Relaxed surfaces of CO2Sc3 (C2/m)

Miller indices refer to the conventional cell with roughly a = 5.5 Å, b = 9.6 Å, c = 5.5 Å, beta = 109.5°. A slab's termination, or an adsorbate's site, needn't be the most stable one. Unless it was free, the lattice is the bulk crystal's, which may come from another functional.

A (131) slab (10 C, 20 O and 30 Sc atoms), relaxed in r2SCAN:
60
Lattice="7.1539 0 0 2.8601 8.5828 0 0 0 24.0252" pbc="T T F"
O 6.137 0.385 7.546
O 1.748 1.77 7.512
C 4.674 3.209 7.477
Sc 2.555 3.962 7.544
O 7.508 4.608 7.534
C 3.224 6.107 7.475
O 6.052 7.529 7.516
Sc 3.935 1.109 7.585
Sc 6.742 2.531 7.586
Sc 5.325 5.348 7.559
Sc 8.258 6.779 7.587
Sc 3.916 8.169 7.586
C 3.935 1.08 9.738
O 6.796 2.507 9.702
Sc 4.631 3.184 9.738
O 2.508 3.936 9.718
O 5.353 5.364 9.724
Sc 3.177 6.088 9.738
C 8.228 6.796 9.738
O 3.931 8.221 9.708
Sc 6.026 0.333 9.794
Sc 1.821 1.777 9.8
Sc 7.518 4.688 9.803
Sc 6.13 7.534 9.779
O 6.068 0.355 12.035
Sc 3.896 1.093 11.982
C 1.785 1.786 12.011
Sc 6.843 2.53 12.008
O 4.649 3.219 12.013
Sc 2.454 3.907 12.017
C 7.512 4.652 12.015
Sc 5.402 5.344 12.043
O 3.229 6.083 11.99
Sc 8.214 6.757 11.983
O 6.079 7.51 12.013
Sc 3.943 8.264 12.043
Sc 1.779 1.75 14.222
Sc 7.476 4.661 14.225
Sc 3.271 6.105 14.231
Sc 6.027 7.487 14.246
Sc 6.12 0.35 14.287
O 3.944 1.074 14.301
O 6.789 2.502 14.307
Sc 4.666 3.253 14.287
O 2.501 3.931 14.323
C 5.362 5.358 14.287
O 8.226 6.8 14.317
C 3.929 8.224 14.288
Sc 2.555 3.907 16.439
Sc 5.362 5.329 16.44
Sc 8.242 6.852 16.439
Sc 3.9 8.241 16.439
Sc 3.972 1.089 16.467
O 1.789 1.83 16.491
Sc 6.742 2.476 16.481
C 4.623 3.229 16.548
O 7.549 4.668 16.513
O 3.16 6.053 16.479
O 6.106 7.491 16.509
C 6.073 0.33 16.551

A (131) slab with Sc6O4 beyond the crystal's formula (8 C, 20 O and 30 Sc atoms), relaxed in r2SCAN:
58
Lattice="7.1539 0 0 2.8601 8.5828 0 0 0 24.0252" pbc="T T F"
O 6.113 0.397 7.531
O 1.739 1.784 7.507
Sc 2.465 4 7.535
O 7.513 4.576 7.521
Sc 5.354 5.433 7.548
C 3.249 6.065 7.466
O 6.059 7.52 7.513
Sc 3.905 1.022 7.568
Sc 6.834 2.479 7.574
Sc 8.272 6.794 7.581
Sc 3.898 8.177 7.59
C 3.939 1.096 9.719
O 6.791 2.503 9.725
O 2.516 3.938 9.731
O 5.349 5.369 9.741
Sc 3.18 6.08 9.728
C 8.226 6.796 9.74
O 3.931 8.22 9.721
Sc 6.025 0.339 9.778
Sc 1.823 1.786 9.793
Sc 4.638 3.192 9.805
Sc 7.51 4.684 9.795
Sc 6.13 7.533 9.773
O 6.073 0.35 12.036
Sc 3.894 1.086 11.976
C 1.788 1.784 12.011
Sc 6.848 2.525 12.004
O 4.649 3.219 12.013
Sc 2.449 3.913 12.022
C 7.509 4.654 12.014
Sc 5.403 5.352 12.049
O 3.224 6.088 11.989
Sc 8.213 6.754 11.979
O 6.079 7.51 12.013
Sc 3.944 8.267 12.046
Sc 1.787 1.754 14.23
Sc 4.659 3.246 14.221
Sc 7.475 4.652 14.233
Sc 3.272 6.099 14.247
Sc 6.117 0.357 14.298
O 3.948 1.068 14.285
O 6.781 2.5 14.294
O 2.507 3.934 14.3
C 5.358 5.342 14.306
O 8.226 6.8 14.304
Sc 6.027 7.487 14.252
C 3.931 8.225 14.286
Sc 8.26 6.844 16.435
Sc 3.885 8.227 16.444
Sc 3.943 1.005 16.477
O 1.784 1.862 16.504
Sc 6.832 2.438 16.49
Sc 2.463 3.959 16.451
O 7.558 4.654 16.518
Sc 5.392 5.416 16.457
O 3.184 6.041 16.494
O 6.099 7.5 16.513
C 6.048 0.372 16.56

A (131) slab with Sc6O6 beyond the crystal's formula (16 C, 38 O and 54 Sc atoms), relaxed in r2SCAN:
108
Lattice="7.1539 0 0 -1.4338 17.1655 0 0 0 26.2875" pbc="T T F"
O 6.067 0.158 7.5
O 1.925 1.483 7.537
Sc 3.835 15.481 7.523
O 1.838 16.259 7.533
Sc -0.366 16.889 7.534
Sc 3.901 1.03 7.552
C 3.921 15.309 9.64
O -0.375 16.774 9.617
Sc 6.049 0.373 9.692
C 3.967 1.146 9.662
Sc 1.832 1.916 9.666
Sc -1.128 14.513 9.684
Sc 1.81 16.059 9.708
O 6.772 2.596 9.802
Sc 4.691 3.275 9.817
O 2.56 4.037 9.819
Sc 0.375 4.725 9.839
O 5.334 5.386 9.798
C 1.1 6.817 9.772
Sc 6.134 7.544 9.839
O 3.932 8.202 9.849
C -0.354 9.664 9.802
O 2.469 11.073 9.839
O 1.009 13.854 9.843
Sc 3.163 6.138 9.858
Sc 1.748 8.932 9.864
Sc 4.689 10.34 9.9
Sc 0.334 11.707 9.868
O 5.417 12.457 9.878
Sc 3.177 13.17 9.852
Sc 3.894 1.091 11.905
C 1.797 1.793 11.935
O -1.077 14.664 11.935
Sc 3.924 15.342 11.918
O 6.072 0.356 11.954
Sc 6.859 2.529 11.973
O 4.652 3.222 11.967
Sc 2.459 3.913 12.024
C 0.362 4.67 12.002
O 3.226 6.099 11.982
Sc 1.059 6.772 12.026
O 6.079 7.516 12.02
O 1.778 8.946 12.044
O 0.353 11.779 12.013
C 3.221 13.231 12.01
Sc 1.098 13.923 12.043
O 1.778 16.086 11.953
Sc -0.35 16.851 11.955
Sc 5.403 5.365 12.064
Sc 3.938 8.273 12.118
Sc -0.399 9.664 12.061
C 4.652 10.363 12.068
Sc 2.549 11.098 12.102
Sc 5.315 12.488 12.079
Sc 6.119 0.35 14.226
O 3.942 1.067 14.244
Sc 1.783 1.741 14.17
Sc 0.317 4.649 14.224
Sc 3.189 13.256 14.244
Sc -1.028 14.691 14.209
Sc 1.737 16.082 14.186
C -0.365 16.816 14.22
O 6.795 2.498 14.268
Sc 4.661 3.242 14.261
O 2.494 3.915 14.305
C 5.358 5.343 14.286
Sc 3.261 6.101 14.263
O 1.068 6.792 14.32
Sc 6.015 7.485 14.315
O -0.352 9.658 14.334
Sc 4.637 10.328 14.332
O 2.508 11.093 14.335
C 1.065 13.948 14.278
O 3.933 15.401 14.274
C 3.924 8.221 14.352
Sc 1.826 8.923 14.383
Sc 0.363 11.837 14.369
O 5.363 12.515 14.353
Sc 3.972 1.081 16.424
O 1.788 1.812 16.438
Sc 6.74 2.47 16.448
Sc 2.557 3.876 16.429
Sc 5.345 5.288 16.449
O 3.278 13.326 16.444
Sc 1.11 14.009 16.435
O -1.13 14.722 16.409
Sc 3.953 15.472 16.419
O 1.817 16.107 16.449
Sc -0.402 16.839 16.387
C 6.074 0.35 16.486
C 4.62 3.197 16.515
O 0.387 4.628 16.49
O 3.16 5.977 16.469
Sc 1.029 6.738 16.471
O 6.102 7.417 16.486
Sc 3.888 8.098 16.621
C 1.754 8.868 16.626
Sc -0.329 9.641 16.596
Sc 2.476 11.12 16.58
C 0.365 11.871 16.647
Sc 5.414 12.666 16.604
O 4.661 10.405 16.67
Sc 1.819 8.984 18.736
O 3.795 8.53 18.751
O -0.347 9.856 18.787
Sc 4.653 10.29 18.754
O 2.449 10.92 18.755
Sc 0.452 11.698 18.765

A (131) slab with CSc3 beyond the crystal's formula (10 C, 18 O and 30 Sc atoms), relaxed in r2SCAN:
58
Lattice="7.1539 0 0 2.8601 8.5828 0 0 0 24.0252" pbc="T T F"
O 6.119 0.376 7.537
Sc 4.027 1.063 7.547
Sc 6.72 2.558 7.542
C 4.68 3.206 7.483
Sc 2.564 4.007 7.499
O 7.505 4.623 7.54
C 3.227 6.102 7.483
O 6.06 7.504 7.528
Sc 3.907 8.13 7.538
Sc 5.345 5.354 7.571
Sc 8.244 6.77 7.593
C 3.938 1.074 9.736
O 6.787 2.51 9.716
Sc 4.624 3.176 9.72
O 2.513 3.944 9.735
O 5.352 5.362 9.735
Sc 3.18 6.088 9.74
C 8.228 6.795 9.744
O 3.936 8.209 9.721
Sc 6.044 0.336 9.783
Sc 1.815 1.779 9.816
Sc 7.528 4.676 9.797
Sc 6.128 7.542 9.766
O 6.07 0.356 12.026
Sc 3.904 1.093 11.98
C 1.784 1.786 12.009
Sc 6.834 2.527 12.006
O 4.649 3.219 12.013
Sc 2.463 3.91 12.02
C 7.513 4.651 12.016
Sc 5.393 5.345 12.045
O 3.227 6.082 11.999
Sc 8.218 6.762 11.984
O 6.079 7.51 12.013
Sc 3.939 8.259 12.041
Sc 1.769 1.762 14.229
Sc 7.482 4.659 14.209
Sc 3.253 6.102 14.242
Sc 6.117 0.349 14.285
O 3.945 1.076 14.29
O 6.784 2.493 14.29
Sc 4.674 3.262 14.306
O 2.51 3.928 14.31
C 5.359 5.364 14.289
O 8.221 6.811 14.304
Sc 6.03 7.478 14.259
C 3.929 8.226 14.281
Sc 3.913 8.25 16.432
C 6.07 0.336 16.542
Sc 3.952 1.084 16.454
O 1.793 1.815 16.486
Sc 6.733 2.431 16.527
C 4.617 3.231 16.542
Sc 2.577 3.88 16.483
Sc 5.27 5.375 16.478
O 3.178 6.062 16.488
Sc 8.25 6.89 16.487
O 6.097 7.516 16.497

A (131) slab with Sc12O8 beyond the crystal's formula (6 C, 20 O and 30 Sc atoms), relaxed in r2SCAN:
56
Lattice="7.1539 0 0 2.8601 8.5828 0 0 0 24.0252" pbc="T T F"
O 6.127 0.38 7.526
O 1.748 1.792 7.505
Sc 2.438 3.913 7.547
O 7.502 4.617 7.52
O 6.058 7.507 7.507
Sc 3.925 1.024 7.561
Sc 6.82 2.486 7.584
Sc 5.405 5.371 7.558
Sc 8.185 6.816 7.568
Sc 3.94 8.285 7.586
C 3.942 1.097 9.716
O 6.797 2.498 9.733
C 8.244 6.792 9.724
O 3.928 8.218 9.74
Sc 6.027 0.332 9.77
Sc 1.821 1.782 9.791
Sc 4.627 3.214 9.769
O 2.491 3.93 9.764
Sc 7.511 4.686 9.791
O 5.356 5.378 9.772
Sc 3.193 6.068 9.77
Sc 6.122 7.527 9.763
O 6.071 0.358 12.022
Sc 3.891 1.085 11.97
C 1.787 1.785 12.016
Sc 6.846 2.529 12.012
O 4.649 3.219 12.013
Sc 2.451 3.909 12.013
C 7.51 4.653 12.009
O 3.226 6.08 12.003
Sc 8.21 6.757 11.979
O 6.079 7.51 12.013
Sc 3.947 8.264 12.046
Sc 5.406 5.352 12.055
Sc 1.786 1.752 14.234
Sc 7.476 4.656 14.234
Sc 6.104 0.37 14.255
O 3.941 1.06 14.254
O 6.807 2.508 14.261
Sc 4.67 3.223 14.257
O 2.5 3.94 14.292
C 5.355 5.341 14.309
Sc 3.27 6.106 14.255
O 8.229 6.802 14.286
Sc 6.035 7.493 14.262
C 3.913 8.229 14.301
Sc 2.477 3.952 16.441
Sc 8.217 6.736 16.44
Sc 3.892 1.066 16.468
O 1.795 1.821 16.506
Sc 6.859 2.525 16.478
O 7.549 4.645 16.52
Sc 5.372 5.413 16.464
O 3.17 6.057 16.5
O 6.099 7.513 16.518
Sc 3.973 8.204 16.457

A (131) slab with Sc18O10 beyond the crystal's formula (14 C, 38 O and 60 Sc atoms), relaxed in r2SCAN:
112
Lattice="7.1539 0 0 -1.4338 17.1655 0 0 0 24.0252" pbc="T T F"
O 6.137 0.383 7.539
O 1.738 1.764 7.512
Sc 2.453 3.978 7.543
O 0.351 4.565 7.525
C 3.245 6.043 7.464
O 6.057 7.485 7.508
Sc 3.885 8.116 7.53
O 1.821 8.965 7.515
Sc -0.309 9.551 7.525
Sc 2.519 11.098 7.541
Sc 5.294 12.587 7.54
O 3.193 13.245 7.511
O 1.765 16.105 7.524
Sc 3.915 1.034 7.579
Sc 6.823 2.472 7.588
Sc 5.353 5.391 7.553
Sc 1.097 6.754 7.578
Sc 1.12 13.999 7.584
Sc 3.881 15.43 7.584
Sc -0.352 16.853 7.596
C 3.942 1.094 9.732
O 6.8 2.498 9.737
O 2.509 3.929 9.739
O 5.343 5.358 9.741
Sc 3.177 6.082 9.719
C 1.07 6.792 9.728
O 3.93 8.193 9.719
C -0.356 9.682 9.683
O 2.477 11.088 9.743
C 3.95 15.379 9.741
Sc 6.026 0.328 9.785
Sc 1.824 1.771 9.799
Sc 4.635 3.182 9.801
Sc 0.355 4.682 9.795
Sc 6.123 7.539 9.756
Sc 1.745 8.925 9.754
Sc 4.66 10.38 9.799
Sc 0.33 11.791 9.757
O 5.376 12.543 9.771
Sc 3.223 13.257 9.789
O 1.064 13.965 9.783
Sc -1.103 14.659 9.795
Sc 1.832 16.108 9.784
O -0.366 16.805 9.753
O 6.077 0.355 12.039
Sc 3.895 1.08 11.983
C 1.792 1.786 12.022
Sc 6.849 2.526 12.009
O 4.649 3.219 12.013
Sc 2.448 3.912 12.016
C 0.351 4.652 12.004
Sc 5.403 5.358 12.042
O 3.22 6.083 11.987
Sc 1.056 6.757 11.974
O 6.078 7.515 11.991
Sc 3.94 8.26 12.039
O 1.775 8.939 12.008
Sc -0.401 9.674 11.969
C 4.644 10.368 12.001
Sc 2.546 11.11 12.007
O 0.355 11.802 12.013
Sc 5.317 12.494 12.018
C 3.219 13.235 12.024
O -1.066 14.664 12.017
Sc 3.923 15.343 11.986
O 1.785 16.088 12.035
Sc 1.11 13.929 12.056
Sc -0.346 16.846 12.051
Sc 1.788 1.755 14.23
Sc 4.662 3.256 14.224
Sc 0.319 4.666 14.226
Sc 3.271 6.11 14.24
Sc 6.031 7.495 14.241
Sc 1.813 8.945 14.231
O -0.355 9.638 14.242
Sc 4.64 10.346 14.236
Sc 3.203 13.223 14.226
Sc 6.12 0.355 14.307
O 3.954 1.079 14.285
O 6.788 2.509 14.287
O 2.497 3.94 14.288
C 5.355 5.344 14.293
O 1.076 6.798 14.273
C 3.914 8.224 14.284
O 2.488 11.06 14.254
Sc 0.379 11.813 14.268
O 5.386 12.516 14.283
C 1.066 13.921 14.343
Sc -1.036 14.678 14.271
O 3.933 15.41 14.306
Sc 1.74 16.064 14.269
C -0.361 16.812 14.298
Sc 2.474 3.966 16.437
Sc 5.382 5.403 16.447
Sc 1.062 6.75 16.43
Sc 3.982 8.174 16.441
Sc -0.411 9.604 16.441
Sc -0.388 16.85 16.448
Sc 3.944 1.046 16.473
O 1.792 1.873 16.5
Sc 6.844 2.459 16.482
O 0.405 4.674 16.513
O 3.16 6.055 16.486
O 6.098 7.498 16.501
O 4.671 10.358 16.514
Sc 2.57 11.016 16.485
Sc 5.344 12.505 16.484
Sc 1.018 14.052 16.5
O -1.112 14.639 16.51
Sc 3.979 15.488 16.495
O 1.806 16.118 16.517
C 6.052 0.395 16.561
